Relaxed structures: Ir3Cr on amorphous SiO2

The learned potential PET-MAD made the oxide and the electrode by melting and quenching. DFT then relaxed the atoms toward forces of 0.1 eV/Å.

A periodic stack of oxide and electrode (Cr22Ir67O68Si34), relaxed in r2SCAN:
191
Lattice="10.5 0 0 0 10.5 0 0 0 27.3214" pbc="T T T"
Si 0.19 5.542 0.143
O 0.793 1.298 0.265
Si 10.317 2.609 0.422
O 6.643 9.465 0.621
O 4.281 7.67 0.68
O 0.349 9.214 0.724
O 0.309 4.078 0.837
Si 4.921 4.654 1.248
O 10.397 6.651 1.278
O 6.221 5.683 1.437
O 9.116 2.229 1.465
O 3.55 5.419 1.635
Si 0.583 8.015 1.803
Si 3.581 7.025 1.985
O 2.126 7.683 2.107
Si 6.997 9.641 2.182
O 8.559 10.059 2.281
O 5.416 3.741 2.539
O 6.008 0.303 2.756
O 8.058 4.218 2.814
Si 6.614 4.859 2.811
Si 8.849 2.842 2.942
O 6.783 8.307 3.074
O 10.428 8.496 3.201
O 4.391 7.312 3.361
O 0.284 0.616 3.524
Si 9.675 9.894 3.456
O 10.288 3.212 3.57
O 3.729 1.348 3.877
O 8.174 1.806 3.999
Si 5.88 7.367 4.038
Si 5.189 0.661 4.083
O 6.463 5.839 4.062
Si 0.345 1.986 4.447
O 4.838 9.794 4.909
O 8.857 9.948 4.861
O 1.734 2.531 4.966
O 5.938 1.719 5.078
Si 3.006 1.676 5.298
Si 8.578 0.971 5.385
O 6.068 7.741 5.606
O 9.983 1.677 5.781
O 2.715 0.218 6.055
O 3.892 2.578 6.313
Si 4.098 9.72 6.4
Si 5.445 2.021 6.629
O 7.697 0.878 6.707
O 5.07 0.447 7.157
Ir 7.383 5.119 7.328
Cr 6.34 7.367 7.296
Ir 3.431 7.701 7.5
Ir 8.655 7.61 7.738
Ir 4.829 5.436 7.891
Ir 1.817 10.044 8.022
Ir 10.07 5.439 8.1
Ir 2.17 5.432 8.16
Ir 0.915 7.682 8.407
Cr 7.864 1.064 8.47
Ir 6.138 3.14 8.455
Ir 3.467 3.121 8.791
Ir 9.711 9.679 8.776
Ir 8.717 3.37 8.864
Cr 5.715 0.704 9.096
Ir 4.31 9.215 9.162
Ir 0.736 3.419 9.311
Ir 7.057 9.052 9.268
Cr 1.79 1.262 9.416
Cr 7.752 5.909 9.439
Cr 5.41 7.028 9.646
Cr 9.518 7.153 10.037
Ir 9.878 1.327 10.19
Ir 3.619 5.341 10.218
Cr 0.902 5.815 10.324
Ir 1.12 9.662 10.588
Ir 3.558 0.541 10.874
Ir 5.335 2.459 10.854
Ir 6.181 4.953 10.994
Ir 2.657 2.991 11.212
Ir 7.988 2.93 11.266
Ir 7.193 7.456 11.349
Ir 2.594 7.637 11.266
Ir 9.068 9.309 11.27
Ir 6.935 0.407 11.358
Ir 4.994 8.936 11.54
Ir 8.755 5.394 11.814
Ir 0.215 3.548 11.934
Cr 4.631 6.551 12.117
Cr 1.35 1.156 12.284
Ir 0.138 7.16 12.384
Ir 2.103 5.428 12.569
Ir 9.283 1.163 12.696
Ir 4.435 4.167 12.865
Ir 2.923 9.712 13.062
Ir 3.748 1.674 13.288
Ir 6.341 2.334 13.293
Ir 0.282 9.569 13.292
Cr 6.748 5.104 13.558
Ir 6.037 7.733 13.695
Ir 8.109 9.437 13.726
Ir 5.703 10.313 13.683
Ir 8.782 3.551 13.81
Cr 8.373 6.857 13.822
Cr 2.04 3.426 13.935
Cr 2.184 7.567 13.949
Cr 0.043 5.15 13.953
Ir 4.069 6.081 14.592
Ir 0.433 1.338 14.67
Ir 8.019 1.281 15.075
Ir 10.484 7.511 15.166
Ir 4.202 3.388 15.338
Ir 4.133 9.045 15.335
Cr 2.923 0.892 15.369
Cr 1.435 9.663 15.465
Cr 5.477 1.235 15.629
Ir 6.896 3.629 15.64
Cr 8.727 5.465 15.637
Cr 9.555 9.839 15.732
Ir 6.4 6.358 15.796
Cr 6.677 8.856 15.822
Ir 9.7 3.088 16.28
Ir 0.711 5.269 16.317
Ir 1.778 3.019 16.398
Ir 2.392 7.297 16.486
Cr 3.178 5.064 16.769
Ir 0.679 0.778 17.203
Ir 4.817 7.64 17.433
Ir 3.838 1.707 17.468
Ir 0.408 8.723 17.503
Ir 2.9 9.742 17.509
Ir 8.57 0.95 17.591
Ir 5.313 4.651 17.568
Ir 9.375 6.667 17.574
Ir 8.091 8.969 17.606
Ir 5.58 10.174 17.57
Ir 6.327 2.179 17.735
Ir 7.992 4.207 17.922
Ir 7.015 6.589 18.223
O 8.401 3.934 20.03
O 0.325 2.465 20.386
O 0.267 5.217 20.369
Si 9.971 3.818 20.647
O 1.523 0.032 21.387
O 1.499 7.673 21.405
Si 0.6 1.388 21.611
Si 7.781 4.208 21.595
Si 0.942 6.117 21.598
O 8.632 8.223 21.702
O 9.604 0.658 21.768
O 7.659 5.799 21.819
O 6.452 3.438 22.051
O 2.083 5.058 22.087
O 9.256 3.716 22.158
Si 1.395 9.115 22.235
Si 9.077 9.69 22.335
O 10.207 6.281 22.618
Si 8.684 6.827 22.571
O 1.354 2.432 22.703
O 3.869 3.199 22.827
Si 2.34 3.742 23.033
O 10.462 9.186 23.036
O 7.668 10.013 23.035
Si 5.417 2.914 23.224
O 5.73 1.326 23.461
O 2.432 9.222 23.473
Si 7.019 0.546 24.068
O 8.252 6.83 24.128
O 8.191 1.626 24.405
O 2.155 4.455 24.51
O 5.721 3.694 24.591
O 1.51 7.197 24.741
Si 1.924 8.782 24.961
Si 2.261 5.859 25.343
O 6.753 10.251 25.449
O 3.803 6.294 25.633
O 0.834 9.818 25.599
Si 8.257 6.442 25.708
O 5.675 8.025 25.865
Si 8.498 1.813 25.979
O 7.124 5.312 26.015
O 3.168 8.832 25.981
Si 6.306 3.913 26.078
O 9.717 2.829 26.241
O 9.616 5.764 26.272
Si 4.22 7.677 26.394
O 8.115 7.916 26.41
Si 6.86 8.955 26.435
O 7.17 2.599 26.548
O 9.099 0.377 26.595
O 1.649 5.702 26.817
Si 0.152 10.404 26.966
O 5.035 3.996 27.107

A periodic stack of oxide and electrode (Cr22Ir67O68Si34), relaxed in r2SCAN:
191
Lattice="10.5 0 0 0 10.5 0 0 0 25.1617" pbc="T T T"
Si 5.821 5.307 0.301
O 8.239 3.137 0.423
Si 3.057 6.388 0.418
O 4.643 10.147 0.68
Si 3.34 0.636 0.815
O 2.261 5.006 0.799
O 4.587 6.168 0.827
O 7.211 10.289 0.835
O 8.445 7.617 0.907
Si 10.068 7.557 0.862
O 10.431 5.983 0.993
O 2.037 10.238 1.146
O 0.182 3.284 1.262
O 2.552 7.626 1.289
O 6.967 5.362 1.448
Si 0.835 4.765 1.525
Si 9.175 2.776 1.688
O 3.459 1.747 1.998
Si 7.64 6.719 1.989
O 0.28 8.469 2.029
Si 1.861 8.883 1.987
O 9.022 1.189 2.12
Si 7.543 0.453 2.275
O 6.593 1.725 2.581
O 6.452 7.58 2.651
O 8.705 3.703 2.927
O 8.792 6.452 3.084
O 0.926 4.819 3.158
O 4.924 3.592 3.336
Si 3.736 2.424 3.444
O 2.654 9.182 3.389
O 7.241 9.899 3.504
Si 6.028 2.475 3.897
O 2.746 6.648 3.921
Si 6.572 8.471 3.988
O 2.333 2.84 4.152
O 4.749 1.525 4.43
Si 3.385 8.119 4.385
Si 8.682 3.721 4.542
Si 1.131 3.881 4.459
O 4.992 8.436 4.536
Si 8.895 6.667 4.675
O 7.278 2.897 4.869
O 10.218 3.2 4.92
O 10.482 7.017 4.98
O 7.702 7.771 4.99
Si 1.574 6.649 5.132
O 8.54 5.179 5.247
O 1.615 5.019 5.609
O 2.389 7.986 5.752
Ir 1.207 0.31 6.99
Ir 3.166 1.964 7.17
Cr 2.654 4.425 7.357
Ir 3.414 9.601 7.547
Ir 5.339 3.428 7.729
Ir 5.096 7.721 7.986
Ir 10.057 8.727 8.076
Cr 4.278 5.575 8.299
Ir 6.942 5.428 8.431
Ir 9.665 0.935 8.471
Ir 7.883 2.879 8.503
Ir 1.898 7.225 8.506
Ir 7.594 8.026 8.481
Cr 4.688 0.709 8.595
Ir 7.019 0.384 8.655
Ir 9.679 6.186 8.818
Cr 1.608 1.813 8.902
Ir 10.316 3.434 9.345
Cr 1.9 4.872 9.257
Cr 3.624 3.037 9.423
Ir 1.506 9.859 9.358
Ir 3.82 8.747 9.981
Cr 8.878 9.635 10.069
Ir 5.989 3.524 10.178
Cr 5.895 6.753 10.171
Cr 0.125 7.873 10.28
Cr 8.26 1.497 10.5
Ir 6.353 9.113 10.544
Ir 3.255 0.876 10.643
Ir 8.313 4.716 10.613
Ir 4.013 5.23 10.675
Cr 5.758 1.184 10.887
Ir 0.07 0.877 11.034
Ir 8.235 7.337 11.043
Ir 1.713 3.05 11.229
Ir 0.26 5.405 11.182
Ir 2.319 7.016 11.167
Cr 9.809 3.127 11.883
Ir 1.865 9.494 11.976
Ir 4.212 2.98 12.07
Ir 6.215 5.276 12.242
Ir 7.329 2.807 12.284
Ir 9.762 9.203 12.311
Ir 4.526 9.508 12.424
Ir 7.455 10.46 12.453
Cr 6.333 7.761 12.789
Cr 0.486 7.223 12.875
Ir 2.171 5.091 13.025
Ir 8.889 5.799 13.051
Cr 5.506 1.149 13.21
Cr 9.486 1.263 13.348
Ir 2.969 1.083 13.435
Ir 2.887 7.651 13.627
Cr 4.412 5.717 13.716
Ir 0.964 2.93 13.903
Ir 0.728 10.33 14.231
Ir 8.86 3.508 14.264
Ir 8.351 8.133 14.251
Ir 5.865 3.462 14.363
Cr 3.345 3.353 14.718
Ir 6.799 5.994 14.683
Ir 6.052 9.575 14.688
Ir 7.451 1.369 14.79
Ir 0.23 5.309 14.827
Ir 0.755 7.903 15.275
Ir 3.151 9.617 15.32
Ir 4.722 1.252 15.514
Ir 4.74 7.454 15.495
Cr 2.183 1.531 15.723
Cr 2.481 5.913 15.67
Ir 10.191 1.776 15.849
Ir 9.032 10.009 15.889
Ir 4.778 4.972 16.085
Cr 8.944 6.451 16.135
Ir 1.385 3.686 16.568
Ir 7.25 8.196 16.679
Cr 0.955 9.985 16.671
Ir 6.618 3.004 16.765
Ir 9.212 4.069 16.806
Ir 6.846 0.452 17.066
Ir 7.11 5.452 17.226
Ir 3.648 2.805 17.274
Ir 0.634 6.124 17.281
Ir 2.587 7.951 17.27
Ir 9.753 8.236 17.507
Ir 4.969 9.248 17.551
Ir 2.99 0.319 17.667
Ir 3.01 5.3 17.927
Ir 5.092 6.783 18.018
O 6.699 0.354 19.212
O 8.681 1.986 19.635
O 1.056 2.124 19.8
Si 5.847 9.225 19.753
O 5.48 7.412 19.945
O 3.717 2.73 20.086
Si 7.204 1.551 20.188
O 6.303 2.905 20.223
O 0.7 5.958 20.319
Si 10.047 2.207 20.445
Si 2.318 2.369 20.823
Si 4.945 3.434 20.914
O 4.792 5.045 20.867
O 7.15 8.947 20.907
O 9.907 3.697 21.123
O 5.014 9.946 21.056
Si 5.57 6.427 21.243
Si 0.64 4.697 21.426
O 10.091 0.992 21.493
O 1.928 3.74 21.619
Si 0.927 7.02 21.58
O 2.436 7.553 21.563
O 7.129 0.933 21.71
O 7.051 5.93 21.702
O 2.579 1.144 21.84
O 10.465 8.269 21.915
Si 6.412 9.967 21.957
O 4.866 7.319 22.41
O 4.756 2.958 22.467
O 0.648 5.781 22.655
Si 3.394 7.835 22.837
Si 10.009 0.782 23.07
O 7.157 3.203 23.197
Si 7.724 6.05 23.175
O 8.363 7.504 23.246
Si 2.487 0.371 23.254
Si 9.602 8.49 23.282
O 3.195 9.401 23.253
O 9.041 10.016 23.374
O 6.208 9.639 23.549
O 0.923 0.263 23.623
O 8.838 4.929 23.631
O 9.619 2.231 23.674
Si 5.693 2.867 23.775
Si 8.529 3.376 24.008
O 2.932 6.848 24.041
O 6.49 6.022 24.198
O 3.109 1.252 24.486
O 5.814 1.46 24.489
O 0.015 8.143 24.583
Si 5.983 10.445 24.946
O 5.275 3.873 24.974

A periodic stack of oxide and electrode (Cr22Ir67O68Si34), relaxed in r2SCAN:
191
Lattice="10.5 0 0 0 10.5 0 0 0 27.2281" pbc="T T T"
O 2.046 7.626 0.043
O 5.255 5.539 0.421
O 6.744 7.81 0.444
Si 3.2 8.639 0.545
Si 5.059 4.032 0.988
O 9.084 4.187 1.111
Si 10.412 5.126 1.065
O 7.027 10.415 1.055
Si 5.661 6.905 1.213
O 1.281 4.292 1.29
O 4.315 7.797 1.373
O 6.485 3.513 1.489
O 2.572 9.778 1.494
O 2.204 1.926 1.855
Si 7.973 3.5 2.08
O 3.854 4.045 2.079
Si 2.328 3.497 2.216
O 8.386 1.948 2.251
O 10.2 6.199 2.253
Si 7.756 0.462 2.388
Si 2.293 0.459 2.533
O 6.377 6.421 2.59
O 8.957 9.917 2.663
O 0.911 0.139 3.292
O 7.802 4.309 3.487
O 3.484 0.547 3.622
O 6.723 0.505 3.63
Si 10.159 9.738 3.721
O 1.945 3.782 3.766
Si 7.166 5.768 3.85
Si 10.053 6.696 3.777
O 0.08 8.209 3.838
O 8.49 6.632 4.258
O 4.612 7.833 4.417
O 0.602 5.881 4.701
O 10.187 2.286 4.833
Si 1.801 4.855 4.972
O 6 5.659 5.014
Si 6.448 0.605 5.222
Si 3.587 0.786 5.213
O 3.258 5.542 5.195
O 9.619 10.21 5.177
Si 4.592 6.431 5.275
O 5.063 1.433 5.479
Si 9.339 1.186 5.741
O 2.312 1.61 5.726
O 6.162 9.573 5.739
Si 4.751 8.771 5.78
O 7.743 1.34 5.914
Si 0.937 2.411 5.923
O 3.548 9.826 5.938
O 1.341 3.934 6.237
O 4.503 7.369 6.698
O 10.454 1.51 6.973
Cr 3.333 7.264 8.531
Ir 9.386 5.397 8.829
Cr 0.172 1.015 8.867
Ir 9.623 8.07 8.878
Ir 6.334 9.909 8.939
Ir 6.91 7.247 9.046
Ir 2.42 9.636 8.955
Ir 6.879 4.506 9.161
Ir 1.169 6.44 9.329
Ir 8.924 2.891 9.471
Ir 8.595 0.192 9.615
Ir 0.874 3.902 9.679
Ir 4.676 5.833 9.731
Cr 4.737 8.478 9.763
Ir 6.5 2.016 9.916
Ir 4.362 0.604 9.953
Ir 2.099 1.54 10.08
Cr 0.346 9.704 10.231
Ir 4.047 3.219 10.489
Cr 8.159 8.47 10.743
Ir 8.164 5.881 10.935
Ir 2.359 8.065 10.925
Ir 2.599 5.344 11.237
Ir 10.233 1.443 11.339
Cr 10.131 7.383 11.343
Ir 5.98 7.267 11.546
Ir 6.094 4.447 11.705
Cr 8.213 3.111 11.758
Ir 10.372 4.866 11.834
Ir 4.367 9.62 12.015
Ir 7.041 10.234 12.011
Cr 5.578 1.949 12.117
Ir 1.754 3.014 12.231
Ir 1.732 10.346 12.229
Ir 9.639 9.66 12.601
Cr 8.084 7.668 12.924
Ir 3.763 7.256 12.984
Cr 8.309 1.422 13.138
Ir 4.006 3.889 13.195
Cr 8.169 4.939 13.241
Ir 1.26 7.973 13.285
Ir 3.534 1.241 13.564
Ir 1.912 5.443 13.79
Ir 5.925 8.598 13.83
Cr 10.327 3.679 13.89
Ir 5.797 5.893 13.857
Ir 0.192 1.219 14.011
Ir 9.93 6.359 14.029
Ir 6.474 3.316 14.052
Ir 6.059 0.764 14.303
Cr 1.975 2.958 14.78
Ir 1.915 9.851 14.806
Ir 8.827 8.746 15.019
Cr 2.911 7.551 15.273
Ir 8.591 0.908 15.536
Ir 8.598 3.643 15.536
Ir 7.751 6.309 15.547
Ir 4.282 2.632 15.622
Ir 4.307 9.804 15.562
Cr 3.358 4.945 15.667
Ir 0.587 4.92 16.042
Ir 5.346 7.383 16.034
Ir 0.531 7.705 16.045
Ir 5.764 4.721 16.279
Cr 0.191 10.451 16.341
Cr 0.154 2.337 16.356
Ir 6.77 9.694 16.404
Ir 6.653 2.205 16.644
Ir 2.506 1.082 16.783
Cr 2.567 3.589 17.295
Ir 2.591 8.97 17.358
Ir 2.473 6.323 17.523
Ir 8.757 5.091 17.634
Ir 8.721 7.728 17.561
Cr 6.652 6.416 17.902
Cr 4.702 10.153 17.953
Ir 4.466 2.173 18.143
Ir 8.792 2.446 18.159
Ir 8.798 10.333 18.16
Cr 0.208 6.424 18.342
Ir 0.461 3.819 18.392
Ir 4.48 7.66 18.429
Ir 0.493 1.127 18.459
Cr 6.788 4.009 18.465
Ir 4.341 4.826 18.501
Ir 0.366 8.916 18.484
Ir 6.742 8.821 18.815
Ir 6.608 0.886 18.964
O 10.314 6.186 20.047
Ir 5.816 2.996 20.159
Si 0.536 9.376 20.723
O 1.623 0.112 21.146
O 0.922 2.836 21.336
O 9.592 9.889 21.363
Si 10.267 6.715 21.554
O 0.701 8.031 21.709
Si 1.397 1.417 22.066
O 9.09 3.534 22.123
O 8.739 6.905 22.147
O 6.459 3.208 22.342
O 0.423 5.454 22.34
Si 0.147 3.873 22.36
O 8.071 1.028 22.564
O 3.473 7.193 22.703
Si 9.383 0.098 22.773
Si 7.963 2.589 22.754
O 6.286 7.759 22.842
O 2.663 1.948 22.954
O 0.185 1.008 23.089
Si 7.593 6.884 23.285
O 3.123 4.597 23.359
Si 4.801 7.793 23.491
O 6.936 5.45 23.63
O 0.738 3.516 23.843
Si 2.332 3.263 23.882
Si 6.485 3.957 23.873
Si 3.197 6.11 23.935
O 4.535 9.307 23.988
O 9.127 9.688 24.056
O 7.758 3.035 24.326
O 4.584 6.651 24.693
O 8.226 7.374 24.697
O 5.226 3.675 24.788
O 1.977 6.254 24.982
O 4.689 1.101 25.24
Si 9.206 8.565 25.189
O 2.805 2.934 25.382
O 0.219 8.067 25.391
Si 4.825 10.012 25.405
Si 4.36 2.606 25.647
O 6.332 9.687 25.861
Si 1.1 6.95 26.143
O 3.82 9.421 26.512
O 8.721 9.144 26.625
O 0.105 5.893 26.883
Si 7.201 9.267 27.146
O 4.628 2.891 27.182

A periodic stack of oxide and electrode (Cr22Ir67O68Si34), relaxed in r2SCAN:
191
Lattice="10.5 0 0 0 10.5 0 0 0 27.972" pbc="T T T"
O 3.953 1.532 0.204
Si 8.184 7.464 0.877
O 1.815 0.361 1.09
O 6.753 8.194 1.058
Si 5.271 8.819 1.105
O 9.238 8.489 1.506
O 8.499 6.039 1.605
Si 4.447 1.281 1.722
O 5.14 10.316 1.797
O 4.461 7.671 1.911
O 10.11 0.284 2.146
O 5.127 2.673 2.307
Si 1.151 0.71 2.561
O 0.582 5.812 2.574
Si 9.203 9.591 2.66
O 3.146 1.574 2.776
O 2.785 4.246 2.774
Si 9.482 5.575 2.812
O 9.307 4.01 3.116
O 7.703 10.078 3.106
Si 3.784 3.058 3.225
O 0.66 2.123 3.286
Si 4.334 7.216 3.437
Si 1.864 5.401 3.495
O 2.841 6.674 3.664
O 1.727 10.135 3.656
Si 9.787 2.715 3.966
O 5.41 6.098 4.046
O 9.849 8.989 4.01
O 8.418 1.855 4.06
O 8.978 6.433 4.098
O 4.635 8.54 4.322
Si 7.548 0.544 4.418
O 5.978 0.803 4.752
O 4.136 3.264 4.755
O 1.335 4.972 4.958
Si 2.003 10.095 5.25
O 3.212 0.687 5.495
O 10.203 3.054 5.499
Si 5.742 6.022 5.643
Si 9.67 9.434 5.553
Si 8.849 6.616 5.677
O 8.32 10.334 5.68
Si 4.808 0.695 5.907
Si 4.219 8.49 5.905
O 2.615 8.714 5.88
O 0.534 10.221 5.981
O 7.276 6.385 6.078
Si 0.467 4.314 6.203
O 5.659 4.553 6.347
O 9.394 8.005 6.278
Si 4.396 3.452 6.361
O 9.655 5.41 6.407
O 4.706 7.025 6.393
O 5.02 9.727 6.597
O 5.003 2.006 6.835
O 3.179 3.997 7.146
Cr 7.169 5.021 8.077
Ir 1.479 4.247 8.305
Cr 9.537 5.307 8.436
Ir 2.679 6.35 9.083
Ir 7.69 2.812 9.185
Ir 4.119 8.386 9.265
Ir 6.351 6.946 9.424
Ir 6.443 9.518 9.367
Ir 1.158 8.729 9.483
Ir 3.073 0.167 9.633
Ir 9.545 7.25 9.571
Ir 5.483 1.618 9.677
Cr 1.511 2.324 9.831
Ir 9.262 9.756 9.835
Ir 5.479 4.388 9.9
Cr 8.005 5.012 10.093
Ir 10.485 4.428 10.472
Ir 9.64 1.981 10.582
Cr 0.866 0.279 10.689
Cr 4.288 6.443 10.845
Ir 2.683 4.461 10.928
Cr 1.189 6.69 10.932
Ir 7.371 0.565 11.22
Cr 7.453 8.317 11.207
Cr 4.939 10.32 11.25
Ir 3.474 1.943 11.389
Cr 6.724 3.063 11.525
Ir 2.85 8.738 11.512
Ir 6.564 5.901 11.905
Ir 9.312 6.465 11.955
Ir 1.169 2.723 12.357
Ir 9.302 9.27 12.507
Ir 8.605 3.944 12.572
Ir 5.213 8.192 12.603
Ir 4.667 4.094 12.689
Cr 0.792 5.194 12.8
Ir 1.373 0.025 12.948
Ir 3.033 6.325 12.88
Ir 9.13 1.282 13.068
Ir 5.593 1.548 13.055
Ir 0.92 7.856 13.173
Cr 3.801 10.2 13.288
Cr 7.035 9.945 13.475
Ir 7.602 7.509 13.644
Cr 3.141 2.033 13.793
Ir 6.808 5.015 14.389
Ir 10.231 3.2 14.547
Ir 2.357 4.281 14.54
Ir 9.47 5.743 14.552
Cr 7.752 2.575 14.663
Ir 3.169 8.2 14.764
Ir 5.058 3.099 15.072
Ir 4.393 5.876 15.127
Ir 9.646 8.377 15.053
Ir 0.021 0.354 15.152
Ir 5.777 8.364 15.266
Ir 2.67 0.322 15.423
Cr 1.193 6.844 15.393
Ir 5.256 0.389 15.454
Ir 7.895 0.07 15.598
Cr 8.373 4.223 16.272
Ir 1.533 2.426 16.35
Ir 7.748 6.781 16.376
Ir 0.463 4.785 16.53
Ir 9.391 2.046 16.675
Ir 1.285 9.008 16.715
Cr 3.926 1.91 16.945
Ir 6.657 2.081 16.89
Cr 3.289 4.296 16.87
Ir 5.923 4.743 16.851
Ir 3 7.047 17.243
Ir 3.954 9.454 17.311
Cr 9.515 9.662 17.34
Ir 10.19 7.138 17.41
Cr 6.439 9.907 17.546
Ir 5.607 7.456 17.722
Ir 2.01 0.683 18.211
Cr 0.533 2.975 18.513
Ir 7.958 8.239 18.465
Ir 8.363 3.138 18.739
Ir 1.842 5.269 18.693
Ir 4.433 5.412 18.809
Ir 7.279 5.571 18.775
Ir 9.829 0.816 18.851
Ir 9.837 5.135 18.871
Ir 4.497 0.814 18.987
Ir 3.085 3.033 19.012
Ir 5.754 3.142 19.056
Ir 7.144 0.893 19.186
O 8.304 8.764 20.582
O 0.71 8.101 21.12
Si 9.773 8.747 21.439
O 6.304 7.243 21.458
O 3.521 7.837 21.549
O 10.04 10.341 21.559
O 1.899 5.857 21.777
Si 1.96 7.466 21.946
Si 7.426 8.31 21.94
O 4.463 5.397 22.075
Si 4.824 6.988 22.114
O 0.142 2.196 22.471
O 2.437 3.519 22.673
Si 2.99 5.028 22.667
O 8.911 8.019 22.663
Si 10.16 0.722 22.895
O 6.631 9.313 22.955
Si 1.003 3.223 23.38
O 1.724 7.782 23.533
O 0.151 4.573 23.732
O 5 7.44 23.666
O 8.832 0.642 23.882
O 0.578 10.436 24.029
O 3 5.613 24.195
Si 5.891 8.649 24.27
O 1.307 2.502 24.788
Si 2.219 6.901 24.821
O 9.044 6.25 25.062
O 4.894 9.608 25.11
Si 9.793 10.482 25.078
Si 10.311 5.239 25.193
O 7.039 8.008 25.202
O 9.403 9.018 25.625
O 1.006 6.235 25.668
Si 8.514 7.641 25.743
O 3.034 7.857 25.828
O 10.002 1.145 26.204
Si 0.455 2.488 26.162
O 10.183 3.94 26.216
Si 3.797 9.214 26.265
O 2.719 10.4 26.564
O 1.558 2.269 27.317
O 8.43 7.251 27.291
O 4.646 8.923 27.605
Si 2.475 1.004 27.741
